Relaxed structures: Fm-3m TiN(100) on P63/mmc CaIn2P2(10-10)

8 cells of TiN(100) on 1 of CaIn2P2(10-10), with [001] along [1-210]; the film is strained by +2.9% and −4.7% in the plane and +0.7% along its normal. The learned potential PET-MAD placed the film on the substrate, for up to three pairs of terminations. DFT then relaxed up to 6 Å on each side of the interface, with the rest of the substrate held and the rest of the film rigid, and the same atoms of each slab alone.

The interface (14 Ca, 28 In, 48 N, 28 P and 48 Ti atoms), relaxed in r2SCAN+rVV10:
166
Lattice="4.0356 0 0 0 17.422 0 0 0 51.2" pbc="T T F"
In 4.032 11.68 6.668
In 0 14.463 6.653
P 2.017 15.808 7.345
P 2.015 10.34 7.356
Ca 4.033 0.169 8.688
Ca 4.033 8.543 8.689
P 2.014 1.776 9.716
P 2.016 6.936 9.712
In 2.015 11.673 9.738
In 2.017 14.475 9.731
In 4.032 2.977 10.806
In 4.035 5.742 10.803
P 4.033 10.515 10.883
P 4.034 15.623 10.882
Ca 2.016 0.076 12.049
Ca 2.015 8.633 12.046
P 0 1.789 13.224
P 0 6.922 13.224
In 0 11.677 13.224
In 0 14.456 13.224
In 2.018 2.966 14.389
In 2.018 5.745 14.389
P 2.018 10.5 14.389
P 2.018 15.633 14.389
Ca 0 0 15.554
Ca 0 8.711 15.554
P 2.018 1.789 16.719
P 2.018 6.922 16.719
In 2.018 11.677 16.719
In 2.018 14.456 16.719
In 0 2.966 17.884
In 0 5.745 17.884
P 0 10.5 17.884
P 0 15.633 17.884
Ca 2.018 0 19.049
Ca 2.018 8.711 19.049
P 0 1.789 20.214
P 0 6.922 20.214
In 0 11.677 20.214
In 0 14.456 20.214
In 2.018 2.966 21.379
In 2.018 5.745 21.379
P 2.018 10.5 21.379
P 2.018 15.633 21.379
Ca 0 0 22.544
Ca 0 8.711 22.544
P 2.018 1.789 23.709
P 2.018 6.922 23.709
In 2.018 11.677 23.709
In 2.018 14.456 23.709
In 0 2.966 24.874
In 0 5.745 24.874
P 0 10.5 24.874
P 0 15.633 24.874
Ca 2.019 8.805 26.043
Ca 2.019 17.327 26.043
P 0.002 1.807 27.244
P 0.002 6.902 27.245
In 0.002 11.678 27.274
In 0.002 14.452 27.272
In 2.021 2.94 28.392
In 2.021 5.768 28.392
P 2.02 10.514 28.409
P 2.02 15.615 28.408
Ca 0.003 8.898 29.378
Ca 0.003 17.231 29.375
P 2.023 1.543 30.786
P 2.023 7.16 30.788
In 0.006 2.935 31.381
In 0.006 5.766 31.381
N 0.01 2.14 33.734
N 0.01 6.553 33.734
N 2.027 4.347 33.818
N 2.028 8.746 33.8
N 0.01 10.897 33.764
N 2.028 13.057 33.776
N 0.01 15.217 33.764
N 2.028 17.369 33.799
Ti 2.027 2.066 33.872
Ti 0.01 4.348 33.941
Ti 2.027 6.627 33.873
Ti 0.01 8.742 33.939
Ti 2.028 10.867 33.934
Ti 0.01 13.058 33.931
Ti 2.028 15.248 33.934
Ti 0.01 17.373 33.939
Ti 0.01 2.18 35.915
N 2.028 2.166 35.92
Ti 2.028 4.349 35.938
Ti 0.01 6.508 35.916
N 2.028 6.531 35.921
N 0.01 8.708 35.938
N 2.028 10.881 35.932
N 0.01 13.055 35.928
N 2.028 15.237 35.932
N 0.01 17.403 35.938
N 0.01 4.344 35.956
Ti 2.028 8.703 35.974
Ti 0.01 10.891 35.963
Ti 2.028 13.06 35.962
Ti 0.01 15.218 35.963
Ti 2.028 17.418 35.973
Ti 2.028 2.167 38.024
Ti 0.01 4.347 38.036
Ti 2.028 6.522 38.024
Ti 0.01 8.703 38.031
Ti 2.028 10.886 38.032
Ti 0.01 13.058 38.029
Ti 2.028 15.225 38.032
Ti 0.01 17.413 38.031
N 0.01 2.167 38.082
N 2.028 4.345 38.094
N 0.01 6.527 38.083
N 2.028 8.703 38.101
N 0.01 10.88 38.097
N 2.028 13.056 38.098
N 0.01 15.236 38.097
N 2.028 17.409 38.1
Ti 0.01 2.168 40.221
N 2.028 2.167 40.189
N 0.011 4.345 40.189
Ti 2.028 4.346 40.221
Ti 0.01 6.524 40.221
N 2.028 6.523 40.189
N 0.011 8.701 40.189
Ti 2.028 8.701 40.221
Ti 0.01 10.879 40.221
N 2.028 10.878 40.189
N 0.011 13.056 40.189
Ti 2.028 13.057 40.221
Ti 0.01 15.235 40.221
N 2.028 15.234 40.189
N 0.011 17.412 40.189
Ti 2.028 17.412 40.221
N 0.009 2.166 42.33
Ti 2.026 2.166 42.307
Ti 0.008 4.343 42.307
N 2.027 4.343 42.33
N 0.009 6.521 42.33
Ti 2.026 6.521 42.307
Ti 0.008 8.699 42.307
N 2.027 8.699 42.33
N 0.009 10.877 42.33
Ti 2.026 10.877 42.307
Ti 0.008 13.054 42.307
N 2.027 13.054 42.33
N 0.009 15.232 42.33
Ti 2.026 15.232 42.307
Ti 0.008 17.41 42.307
N 2.027 17.41 42.33
Ti 0.01 2.164 44.321
Ti 2.027 4.342 44.321
Ti 0.01 6.52 44.321
Ti 2.027 8.697 44.321
Ti 0.01 10.875 44.321
Ti 2.027 13.053 44.321
Ti 0.01 15.231 44.321
Ti 2.027 17.408 44.321
N 2.028 2.169 44.523
N 0.011 4.347 44.523
N 2.028 6.525 44.523
N 0.011 8.703 44.523
N 2.028 10.88 44.523
N 0.011 13.058 44.523
N 2.028 15.236 44.523
N 0.011 17.413 44.523

The strained slab of Fm-3m TiN(100) alone (48 N and 48 Ti atoms), relaxed in r2SCAN+rVV10:
96
Lattice="4.0356 0 0 0 17.422 0 0 0 24" pbc="T T F"
N 0.014 2.167 6.615
N 2.032 4.345 6.615
N 0.014 6.523 6.615
N 2.032 8.701 6.615
N 0.014 10.878 6.615
N 2.032 13.056 6.615
N 0.014 15.234 6.615
N 2.032 17.412 6.615
Ti 2.032 2.167 6.795
Ti 0.014 4.345 6.795
Ti 2.032 6.523 6.795
Ti 0.014 8.7 6.795
Ti 2.032 10.878 6.795
Ti 0.014 13.056 6.795
Ti 2.032 15.234 6.795
Ti 0.014 17.411 6.795
Ti 0.014 2.167 8.816
N 2.032 2.167 8.789
N 0.014 4.345 8.789
Ti 2.032 4.345 8.816
Ti 0.014 6.523 8.816
N 2.032 6.523 8.789
N 0.014 8.701 8.789
Ti 2.032 8.701 8.816
Ti 0.014 10.878 8.816
N 2.032 10.878 8.789
N 0.014 13.056 8.789
Ti 2.032 13.056 8.816
Ti 0.014 15.234 8.816
N 2.032 15.234 8.789
N 0.014 17.412 8.789
Ti 2.032 17.412 8.816
Ti 2.032 2.167 10.887
Ti 0.014 4.345 10.887
Ti 2.032 6.523 10.887
Ti 0.014 8.701 10.887
Ti 2.032 10.879 10.887
Ti 0.014 13.056 10.887
Ti 2.032 15.234 10.887
Ti 0.014 17.412 10.887
N 0.014 2.168 10.951
N 2.032 4.345 10.951
N 0.014 6.523 10.951
N 2.032 8.701 10.951
N 0.014 10.879 10.951
N 2.032 13.056 10.951
N 0.014 15.234 10.951
N 2.032 17.412 10.951
N 2.032 2.167 13.046
N 0.014 4.345 13.046
N 2.032 6.523 13.046
N 0.014 8.701 13.046
N 2.032 10.878 13.046
N 0.014 13.056 13.046
N 2.032 15.234 13.046
N 0.014 17.412 13.046
Ti 0.014 2.168 13.079
Ti 2.031 4.346 13.079
Ti 0.014 6.524 13.079
Ti 2.031 8.701 13.079
Ti 0.014 10.879 13.079
Ti 2.031 13.057 13.079
Ti 0.014 15.235 13.079
Ti 2.031 17.412 13.079
N 0.013 2.166 15.187
Ti 2.03 2.166 15.165
Ti 0.012 4.343 15.165
N 2.031 4.343 15.187
N 0.013 6.521 15.187
Ti 2.03 6.521 15.165
Ti 0.012 8.699 15.165
N 2.031 8.699 15.187
N 0.013 10.877 15.187
Ti 2.03 10.877 15.165
Ti 0.012 13.054 15.165
N 2.031 13.054 15.187
N 0.013 15.232 15.187
Ti 2.03 15.232 15.165
Ti 0.012 17.41 15.165
N 2.031 17.41 15.187
Ti 0.014 2.164 17.179
Ti 2.031 4.342 17.179
Ti 0.014 6.519 17.179
Ti 2.031 8.697 17.179
Ti 0.014 10.875 17.179
Ti 2.031 13.053 17.179
Ti 0.014 15.23 17.179
Ti 2.031 17.408 17.179
N 2.032 2.169 17.38
N 0.014 4.347 17.38
N 2.032 6.525 17.38
N 0.014 8.702 17.38
N 2.032 10.88 17.38
N 0.014 13.058 17.38
N 2.032 15.236 17.38
N 0.014 17.413 17.38
